Relaxed crystal structures

V2B (I4/m), no spin, relaxed in r2SCAN:
{"group": "I4/m", "cell": {"a": 5.301, "c": 4.451}, "sites": [["V", "8h", 0.1717, 0.6575, 0], ["B", "4e", 0, 0, 0.2111]]}
